Relaxed structures from a DFT study of In on Si's site at the Lomer edge dislocation in Si (Fd-3m)

They can include metastable forms and reference structures, such as a clean host or a free molecule. Learned potentials proposed many of the starting structures, and made any amorphous part.

The defect in the dipole's cell (InSi559, charge +1), relaxed in r2SCAN:
560
Lattice="19.118 -19.3038 -1.9265 19.1181 19.3038 1.9234 0 0 15.3992" pbc="T T T"
Si 19.207 -17.25 -0.001
Si 21.218 -15.866 -0.002
Si 17.402 -15.832 0.004
Si 15.897 -11.683 -0.003
Si 19.633 -11.737 -0.002
Si 23.471 -11.732 -0.003
Si 12.127 -11.561 -0.002
Si 25.448 -10.367 -0.003
Si 10.196 -10.293 0
Si 14.053 -10.294 -0.001
Si 17.785 -10.319 -0.003
Si 21.554 -10.343 -0.003
Si 8.271 -6.472 0
Si 12.111 -6.472 -0.001
Si 15.821 -6.307 -0.002
Si 19.528 -6.19 -0.003
Si 23.401 -6.161 -0.003
Si 27.352 -6.055 0.025
Si 31.276 -6.056 0.025
Si 10.192 -5.235 0
Si 6.489 -5.02 0.001
Si 13.896 -5.019 -0.001
Si 17.578 -4.809 -0.002
Si 21.395 -4.802 -0.004
Si 25.293 -4.735 -0.007
Si 33.334 -4.737 -0.007
Si 9.001 -1.241 0
Si 11.38 -1.241 0.001
Si 5.416 -0.762 0
Si 14.965 -0.76 -0.001
Si 1.552 -0.706 0.001
Si 18.834 -0.705 -0.001
Si 22.707 -0.664 -0.002
Si 35.92 -0.664 -0.003
Si 26.599 -0.514 0.008
Si 32.033 -0.514 0.007
Si 29.314 -4.649 0.088
Si 18.848 -18.594 1.922
Si 17.59 -14.481 1.927
Si 21.399 -14.496 1.922
Si 19.537 -13.103 1.925
Si 23.396 -13.135 1.922
Si 15.827 -12.996 1.922
Si 10.192 -9.013 1.924
Si 14.049 -9.01 1.923
Si 17.783 -8.982 1.922
Si 21.553 -8.951 1.922
Si 25.442 -8.948 1.933
Si 29.313 -8.928 1.925
Si 8.262 -7.745 1.925
Si 12.127 -7.745 1.925
Si 15.895 -7.62 1.924
Si 19.628 -7.559 1.922
Si 23.471 -7.568 1.922
Si 27.359 -7.502 1.931
Si 10.191 -3.991 1.925
Si 6.583 -3.719 1.926
Si 13.797 -3.719 1.924
Si 17.379 -3.454 1.922
Si 21.211 -3.431 1.921
Si 25.162 -3.341 1.919
Si 33.468 -3.344 1.92
Si 29.316 -3.141 1.941
Si 8.504 -2.474 1.925
Si 11.878 -2.474 1.925
Si 4.986 -2.094 1.925
Si 15.396 -2.091 1.924
Si 19.197 -2.047 1.924
Si 23.058 -2.017 1.921
Si 35.571 -2.019 1.92
Si 27.057 -1.895 1.911
Si 31.575 -1.896 1.91
Si 7.941 1.899 1.925
Si 12.443 1.899 1.925
Si 3.944 2.023 1.925
Si 16.442 2.023 1.925
Si 20.302 2.052 1.924
Si 24.087 2.11 1.936
Si 34.546 2.112 1.933
Si 27.632 2.47 1.916
Si 31.002 2.47 1.916
Si 10.191 3.115 1.925
Si 6.046 3.346 1.924
Si 14.339 3.345 1.925
Si 18.29 3.436 1.926
Si 22.113 3.469 1.932
Si 25.711 3.715 1.924
Si 32.925 3.716 1.921
Si 29.318 3.99 1.923
Si 8.258 7.486 1.924
Si 12.13 7.485 1.924
Si 16.035 7.57 1.924
Si 19.875 7.564 1.925
Si 23.611 7.619 1.924
Si 27.379 7.743 1.922
Si 10.194 8.93 1.924
Si 14.057 8.935 1.924
Si 17.953 8.958 1.925
Si 21.723 8.983 1.925
Si 25.457 9.009 1.924
Si 23.681 12.996 1.924
Si 16.107 13.14 1.924
Si 19.977 13.11 1.925
Si 18.113 14.499 1.923
Si 21.928 14.491 1.924
Si 19.202 -17.252 3.847
Si 21.214 -15.869 3.846
Si 17.39 -15.844 3.847
Si 15.895 -11.683 3.847
Si 19.634 -11.735 3.847
Si 12.127 -11.559 3.848
Si 10.197 -10.292 3.85
Si 14.053 -10.293 3.849
Si 17.784 -10.319 3.847
Si 21.554 -10.342 3.847
Si 8.271 -6.471 3.85
Si 12.111 -6.471 3.849
Si 15.822 -6.307 3.848
Si 19.53 -6.19 3.847
Si 23.399 -6.165 3.847
Si 27.353 -6.037 3.847
Si 31.275 -6.038 3.846
Si 10.192 -5.235 3.85
Si 13.897 -5.018 3.849
Si 17.579 -4.81 3.848
Si 21.398 -4.802 3.846
Si 25.291 -4.738 3.845
Si 33.336 -4.74 3.846
Si 9 -1.241 3.849
Si 5.412 -0.763 3.85
Si 14.969 -0.761 3.848
Si 1.544 -0.708 3.849
Si 18.842 -0.707 3.848
Si 22.721 -0.668 3.846
Si 35.907 -0.669 3.846
Si 26.666 -0.552 3.841
Si 31.967 -0.553 3.84
Si 7.544 0.549 3.849
Si 12.838 0.549 3.849
Si 3.604 0.67 3.849
Si 16.782 0.67 3.849
Si 20.662 0.709 3.849
Si 24.535 0.765 3.848
Si 34.099 0.766 3.845
Si 28.126 1.238 3.844
Si 30.509 1.238 3.844
Si 10.193 4.575 3.849
Si 6.172 4.743 3.849
Si 18.107 4.806 3.85
Si 25.611 5.016 3.848
Si 33.019 5.018 3.845
Si 29.315 5.233 3.848
Si 8.232 6.039 3.849
Si 12.154 6.038 3.849
Si 16.109 6.167 3.849
Si 23.685 6.306 3.85
Si 27.396 6.47 3.848
Si 31.237 6.47 3.848
Si 17.954 10.349 3.849
Si 25.454 10.293 3.848
Si 16.037 11.734 3.849
Si 19.879 11.741 3.85
Si 23.612 11.683 3.849
Si 22.121 15.847 3.849
Si 18.295 15.87 3.848
Si 20.309 17.254 3.847
Si 23.466 -11.738 3.851
Si 25.442 -10.378 3.853
Si 6.488 -5.02 3.85
Si 29.314 -4.565 3.863
Si 11.381 -1.241 3.85
Si 14.215 4.742 3.85
Si 21.919 4.819 3.855
Si 19.972 6.198 3.852
Si 21.724 10.319 3.85
Si 14.065 10.355 3.86
Si 12.148 11.801 3.857
Si 18.848 -18.593 5.773
Si 17.589 -14.482 5.766
Si 21.395 -14.501 5.771
Si 19.536 -13.104 5.769
Si 23.391 -13.142 5.772
Si 15.826 -12.997 5.772
Si 10.192 -9.013 5.774
Si 14.049 -9.01 5.773
Si 17.783 -8.982 5.771
Si 21.553 -8.952 5.772
Si 25.449 -8.936 5.772
Si 29.313 -8.925 5.772
Si 8.261 -7.745 5.775
Si 12.127 -7.745 5.775
Si 15.896 -7.619 5.773
Si 19.629 -7.559 5.772
Si 23.471 -7.567 5.772
Si 27.374 -7.481 5.772
Si 10.191 -3.991 5.774
Si 6.583 -3.719 5.775
Si 13.798 -3.718 5.773
Si 17.381 -3.454 5.772
Si 21.214 -3.432 5.771
Si 25.166 -3.343 5.771
Si 33.463 -3.345 5.772
Si 29.316 -3.116 5.772
Si 8.504 -2.474 5.774
Si 11.878 -2.474 5.775
Si 4.985 -2.094 5.775
Si 15.398 -2.092 5.774
Si 19.199 -2.048 5.774
Si 23.062 -2.018 5.772
Si 35.567 -2.02 5.771
Si 27.064 -1.895 5.772
Si 31.568 -1.895 5.772
Si 7.939 1.897 5.774
Si 12.444 1.898 5.774
Si 3.941 2.022 5.774
Si 16.445 2.021 5.774
Si 20.307 2.05 5.773
Si 24.107 2.092 5.773
Si 34.525 2.095 5.77
Si 27.63 2.468 5.771
Si 31.004 2.469 5.771
Si 10.191 3.113 5.774
Si 6.044 3.345 5.773
Si 14.341 3.343 5.774
Si 18.294 3.433 5.774
Si 22.124 3.457 5.775
Si 25.712 3.716 5.773
Si 32.923 3.717 5.77
Si 29.318 3.987 5.772
Si 8.258 7.483 5.776
Si 12.13 7.482 5.776
Si 16.04 7.563 5.778
Si 19.874 7.566 5.775
Si 23.612 7.619 5.774
Si 27.379 7.744 5.772
Si 10.194 8.927 5.775
Si 14.063 8.925 5.78
Si 17.953 8.958 5.775
Si 21.724 8.982 5.775
Si 25.458 9.01 5.774
Si 23.68 12.996 5.774
Si 16.11 13.136 5.774
Si 19.975 13.11 5.774
Si 18.11 14.498 5.773
Si 21.926 14.491 5.774
Si 19.206 -17.251 7.697
Si 21.217 -15.868 7.698
Si 17.402 -15.832 7.69
Si 15.896 -11.684 7.696
Si 19.631 -11.739 7.696
Si 23.466 -11.739 7.693
Si 12.127 -11.561 7.698
Si 25.442 -10.378 7.691
Si 10.196 -10.293 7.699
Si 14.053 -10.295 7.698
Si 17.784 -10.32 7.696
Si 21.552 -10.344 7.696
Si 8.271 -6.471 7.7
Si 12.111 -6.471 7.699
Si 15.822 -6.307 7.697
Si 19.529 -6.19 7.696
Si 23.399 -6.165 7.697
Si 27.353 -6.037 7.698
Si 31.275 -6.038 7.698
Si 10.192 -5.235 7.7
Si 6.488 -5.02 7.7
Si 13.897 -5.018 7.699
Si 17.579 -4.81 7.698
Si 21.398 -4.802 7.697
Si 25.291 -4.738 7.698
Si 33.336 -4.74 7.699
Si 29.314 -4.565 7.681
Si 9 -1.241 7.699
Si 11.381 -1.241 7.7
Si 5.412 -0.763 7.699
Si 14.969 -0.761 7.698
Si 1.544 -0.708 7.699
Si 18.842 -0.707 7.698
Si 22.721 -0.668 7.697
Si 35.907 -0.669 7.696
Si 26.666 -0.552 7.703
Si 31.967 -0.553 7.702
Si 7.544 0.549 7.699
Si 12.838 0.549 7.699
Si 3.603 0.67 7.699
Si 16.782 0.67 7.699
Si 20.662 0.71 7.699
Si 24.535 0.765 7.699
Si 34.099 0.766 7.696
Si 28.126 1.239 7.699
Si 30.509 1.238 7.699
Si 10.193 4.572 7.699
Si 6.171 4.741 7.698
Si 14.216 4.739 7.699
Si 18.111 4.801 7.699
Si 21.92 4.819 7.694
Si 25.611 5.016 7.699
Si 33.018 5.017 7.696
Si 29.315 5.232 7.696
Si 8.232 6.035 7.699
Si 12.154 6.034 7.699
Si 16.114 6.159 7.699
Si 19.973 6.197 7.697
Si 23.686 6.305 7.699
Si 27.396 6.47 7.697
Si 31.237 6.47 7.696
Si 17.954 10.348 7.7
Si 21.723 10.32 7.7
Si 25.454 10.294 7.698
Si 14.059 10.366 7.699
Si 16.036 11.734 7.699
Si 19.878 11.742 7.699
Si 23.611 11.683 7.699
Si 12.134 11.821 7.699
Si 22.119 15.847 7.699
Si 18.292 15.868 7.699
Si 20.306 17.253 7.698
Si 18.856 -18.593 9.623
Si 17.588 -14.484 9.621
Si 21.399 -14.496 9.622
Si 19.535 -13.105 9.622
Si 23.396 -13.135 9.622
Si 15.827 -12.997 9.622
Si 10.192 -9.014 9.624
Si 14.049 -9.011 9.622
Si 17.783 -8.983 9.621
Si 21.552 -8.953 9.621
Si 25.442 -8.948 9.611
Si 29.313 -8.929 9.619
Si 8.262 -7.746 9.624
Si 12.127 -7.746 9.624
Si 15.895 -7.62 9.622
Si 19.628 -7.559 9.621
Si 23.47 -7.568 9.622
Si 27.359 -7.502 9.613
Si 10.191 -3.991 9.624
Si 6.583 -3.719 9.625
Si 13.797 -3.719 9.623
Si 17.379 -3.454 9.622
Si 21.211 -3.431 9.622
Si 25.162 -3.341 9.624
Si 33.468 -3.344 9.624
Si 29.316 -3.141 9.603
Si 8.504 -2.474 9.624
Si 11.878 -2.474 9.625
Si 4.986 -2.094 9.625
Si 15.396 -2.091 9.624
Si 19.197 -2.047 9.624
Si 23.058 -2.017 9.624
Si 35.571 -2.019 9.623
Si 27.057 -1.895 9.633
Si 31.575 -1.896 9.633
Si 7.941 1.898 9.624
Si 12.443 1.898 9.624
Si 3.943 2.023 9.623
Si 16.443 2.022 9.624
Si 20.302 2.052 9.623
Si 24.087 2.11 9.61
Si 34.546 2.112 9.608
Si 27.632 2.47 9.627
Si 31.002 2.47 9.627
Si 10.191 3.113 9.624
Si 6.045 3.345 9.624
Si 14.34 3.344 9.625
Si 18.291 3.434 9.625
Si 22.113 3.469 9.618
Si 25.711 3.715 9.623
Si 32.925 3.716 9.62
Si 29.318 3.99 9.621
Si 8.258 7.483 9.622
Si 12.13 7.482 9.622
Si 16.04 7.563 9.62
Si 19.876 7.563 9.623
Si 23.612 7.618 9.623
Si 27.379 7.743 9.622
Si 10.194 8.927 9.623
Si 14.064 8.924 9.618
Si 17.954 8.956 9.624
Si 21.724 8.982 9.624
Si 25.457 9.009 9.623
Si 23.68 12.996 9.624
Si 16.11 13.136 9.624
Si 19.975 13.11 9.624
Si 18.11 14.498 9.624
Si 21.926 14.491 9.624
Si 19.207 -17.249 11.547
Si 21.218 -15.866 11.547
Si 17.396 -15.838 11.547
Si 15.897 -11.683 11.546
Si 19.633 -11.737 11.547
Si 23.471 -11.732 11.547
Si 12.128 -11.561 11.548
Si 25.448 -10.368 11.547
Si 10.197 -10.293 11.549
Si 14.053 -10.294 11.548
Si 17.785 -10.319 11.546
Si 21.554 -10.343 11.547
Si 8.271 -6.472 11.549
Si 12.111 -6.472 11.548
Si 15.821 -6.307 11.547
Si 19.528 -6.191 11.545
Si 23.401 -6.162 11.546
Si 27.352 -6.055 11.519
Si 31.276 -6.056 11.52
Si 10.192 -5.235 11.549
Si 6.489 -5.02 11.55
Si 13.896 -5.019 11.548
Si 17.578 -4.81 11.547
Si 21.395 -4.802 11.547
Si 29.314 -4.649 11.456
Si 9.001 -1.241 11.549
Si 11.38 -1.242 11.55
Si 5.416 -0.762 11.549
Si 14.965 -0.761 11.548
Si 1.552 -0.706 11.548
Si 18.834 -0.705 11.547
Si 22.707 -0.664 11.546
Si 35.92 -0.665 11.546
Si 26.6 -0.514 11.536
Si 32.033 -0.514 11.535
Si 7.546 0.55 11.549
Si 12.836 0.55 11.549
Si 3.608 0.671 11.549
Si 16.778 0.671 11.549
Si 20.654 0.711 11.548
Si 24.505 0.791 11.529
Si 34.129 0.793 11.526
Si 28.123 1.227 11.548
Si 30.512 1.227 11.548
Si 10.193 4.575 11.549
Si 6.172 4.743 11.548
Si 14.215 4.742 11.549
Si 18.107 4.806 11.549
Si 21.92 4.817 11.548
Si 25.609 5.015 11.548
Si 33.02 5.016 11.545
Si 29.314 5.233 11.547
Si 8.232 6.038 11.549
Si 12.154 6.038 11.549
Si 16.109 6.167 11.549
Si 19.973 6.196 11.549
Si 23.685 6.306 11.549
Si 27.395 6.469 11.547
Si 31.237 6.469 11.546
Si 17.955 10.348 11.548
Si 21.723 10.319 11.549
Si 25.454 10.293 11.547
Si 14.065 10.354 11.538
Si 16.037 11.733 11.549
Si 19.879 11.741 11.549
Si 23.612 11.682 11.548
Si 12.148 11.801 11.54
Si 22.121 15.847 11.549
Si 18.295 15.87 11.549
Si 20.309 17.254 11.548
Si 25.293 -4.735 11.55
Si 33.334 -4.737 11.551
Si 18.856 -18.592 13.473
Si 17.588 -14.484 13.472
Si 21.399 -14.496 13.472
Si 19.536 -13.104 13.472
Si 23.396 -13.134 13.472
Si 15.827 -12.996 13.471
Si 10.192 -9.014 13.473
Si 14.049 -9.011 13.473
Si 17.784 -8.982 13.471
Si 21.555 -8.951 13.471
Si 25.456 -8.929 13.472
Si 29.313 -8.923 13.472
Si 8.261 -7.746 13.475
Si 12.127 -7.745 13.474
Si 15.896 -7.62 13.473
Si 19.629 -7.558 13.471
Si 23.473 -7.565 13.472
Si 27.379 -7.475 13.472
Si 10.191 -3.992 13.474
Si 6.588 -3.72 13.475
Si 13.794 -3.72 13.473
Si 17.369 -3.455 13.471
Si 21.184 -3.431 13.471
Si 25.113 -3.325 13.471
Si 33.516 -3.327 13.472
In 29.316 -3.008 13.472
Si 8.506 -2.474 13.474
Si 11.877 -2.473 13.475
Si 4.993 -2.094 13.475
Si 15.39 -2.091 13.473
Si 19.181 -2.047 13.473
Si 23.025 -2.022 13.472
Si 35.604 -2.025 13.471
Si 26.917 -1.811 13.472
Si 31.714 -1.811 13.471
Si 7.941 1.899 13.474
Si 12.443 1.899 13.474
Si 3.944 2.024 13.474
Si 16.442 2.023 13.474
Si 20.302 2.053 13.473
Si 24.094 2.102 13.473
Si 34.537 2.105 13.47
Si 27.633 2.467 13.471
Si 31.001 2.468 13.471
Si 10.191 3.115 13.474
Si 6.046 3.346 13.473
Si 14.339 3.345 13.475
Si 18.29 3.436 13.475
Si 22.118 3.463 13.475
Si 25.712 3.714 13.473
Si 32.923 3.715 13.47
Si 29.317 3.989 13.472
Si 8.258 7.486 13.473
Si 12.13 7.485 13.473
Si 16.035 7.57 13.474
Si 19.875 7.564 13.474
Si 23.611 7.619 13.473
Si 27.379 7.743 13.472
Si 10.194 8.93 13.474
Si 14.057 8.935 13.474
Si 17.953 8.958 13.474
Si 21.723 8.983 13.475
Si 25.457 9.009 13.473
Si 23.681 12.995 13.473
Si 16.108 13.139 13.473
Si 19.977 13.11 13.473
Si 18.113 14.499 13.474
Si 21.927 14.491 13.474
Si 7.546 0.55 15.399
Si 12.836 0.55 15.399
Si 3.608 0.672 15.399
Si 16.778 0.672 15.4
Si 20.654 0.711 15.399
Si 24.505 0.791 15.417
Si 34.129 0.793 15.415
Si 28.122 1.227 15.394
Si 30.512 1.227 15.395
Si 10.193 4.576 15.399
Si 6.172 4.744 15.398
Si 14.215 4.742 15.399
Si 18.107 4.806 15.399
Si 21.92 4.817 15.4
Si 25.609 5.015 15.397
Si 33.02 5.016 15.395
Si 29.315 5.233 15.396
Si 8.232 6.039 15.399
Si 12.154 6.039 15.399
Si 16.109 6.167 15.399
Si 19.973 6.197 15.4
Si 23.685 6.306 15.399
Si 27.395 6.47 15.397
Si 31.237 6.469 15.397
Si 17.952 10.35 15.399
Si 21.722 10.32 15.399
Si 25.454 10.293 15.398
Si 14.052 10.373 15.399
Si 16.034 11.737 15.399
Si 19.877 11.742 15.399
Si 23.611 11.683 15.399
Si 12.128 11.828 15.398
Si 22.132 15.846 15.398
Si 18.322 15.87 15.398
Si 20.325 17.255 15.397
